Relaxed structures: Fm-3m TaC(100) on I4/mmm In(110)

9 cells of TaC(100) on 8 of In(110), with [01-1] along [1-10]; the film is strained by −0.1% and −1.0% in the plane and +0.4% along its normal. The learned potential PET-MAD placed the film on the substrate, for up to three pairs of terminations. DFT then relaxed up to 6 Å on each side of the interface, with the rest of the substrate held and the rest of the film rigid, and the same atoms of each slab alone.

The strained slab of Fm-3m TaC(100) alone (54 C and 54 Ta atoms), relaxed in r2SCAN+rVV10:
108
Lattice="6.583 6.6448 0 -6.7072 6.6448 0 0 0 25.6" pbc="T T F"
C 1.662 1.708 7.16
C -0.574 3.922 7.159
C 3.856 3.922 7.159
C -2.81 6.137 7.159
C 1.62 6.138 7.159
C 6.05 6.138 7.159
C -0.616 8.352 7.159
C 3.814 8.352 7.16
C 1.579 10.567 7.159
Ta -0.554 1.707 7.372
Ta -2.789 3.922 7.373
Ta 1.641 3.922 7.372
Ta -5.025 6.137 7.372
Ta -0.595 6.137 7.372
Ta 3.835 6.137 7.372
Ta -2.831 8.352 7.373
Ta 1.6 8.352 7.373
Ta -0.636 10.567 7.372
C -0.553 1.708 9.434
C -2.788 3.921 9.435
C 1.643 3.922 9.434
C -5.023 6.139 9.434
C -0.594 6.139 9.434
C 3.836 6.138 9.435
C -2.83 8.352 9.435
C 1.602 8.353 9.435
C -0.635 10.567 9.434
Ta 1.662 1.708 9.527
Ta -0.573 3.924 9.528
Ta 3.858 3.923 9.528
Ta -2.808 6.136 9.528
Ta 1.619 6.136 9.527
Ta 6.052 6.137 9.528
Ta -0.614 8.353 9.527
Ta 3.816 8.352 9.527
Ta 1.579 10.569 9.528
Ta -0.553 1.706 11.647
Ta -2.789 3.921 11.647
Ta 1.64 3.923 11.647
Ta -5.026 6.137 11.647
Ta -0.595 6.136 11.647
Ta 3.835 6.134 11.647
Ta -2.83 8.35 11.648
Ta 1.599 8.352 11.647
Ta -0.636 10.566 11.647
C 1.663 1.707 11.719
C -0.574 3.921 11.72
C 3.856 3.92 11.719
C -2.81 6.136 11.72
C 1.621 6.138 11.719
C 6.05 6.137 11.72
C -0.615 8.351 11.719
C 3.815 8.35 11.719
C 1.58 10.567 11.72
C -0.554 1.707 13.912
Ta 1.661 1.707 13.912
C -2.79 3.922 13.912
Ta -0.575 3.922 13.912
C 1.641 3.922 13.912
Ta 3.856 3.922 13.912
C -5.025 6.137 13.912
Ta -2.81 6.137 13.912
C -0.595 6.137 13.912
Ta 1.62 6.137 13.912
C 3.835 6.137 13.912
Ta 6.05 6.137 13.912
C -2.831 8.352 13.912
Ta -0.616 8.352 13.912
C 1.599 8.352 13.912
Ta 3.814 8.352 13.912
C -0.637 10.567 13.912
Ta 1.579 10.567 13.912
Ta -0.554 1.708 16.088
Ta -2.79 3.923 16.088
Ta 1.64 3.923 16.088
Ta -5.026 6.138 16.088
Ta -0.596 6.138 16.088
Ta 3.835 6.138 16.088
Ta -2.831 8.353 16.088
Ta 1.599 8.353 16.088
Ta -0.637 10.568 16.088
C 1.659 1.708 16.163
C -0.576 3.922 16.163
C 3.854 3.922 16.163
C -2.812 6.137 16.163
C 1.618 6.137 16.163
C 6.048 6.137 16.163
C -0.618 8.352 16.163
C 3.812 8.352 16.163
C 1.577 10.567 16.163
Ta 1.665 1.711 18.225
Ta -0.571 3.926 18.225
Ta 3.859 3.926 18.225
Ta -2.807 6.141 18.225
Ta 1.623 6.141 18.225
Ta 6.053 6.141 18.225
Ta -0.613 8.356 18.225
Ta 3.818 8.356 18.225
Ta 1.582 10.571 18.225
C -0.55 1.71 18.453
C -2.786 3.924 18.453
C 1.644 3.924 18.453
C -5.022 6.139 18.453
C -0.592 6.139 18.453
C 3.838 6.139 18.453
C -2.828 8.354 18.453
C 1.603 8.354 18.453
C -0.633 10.569 18.453
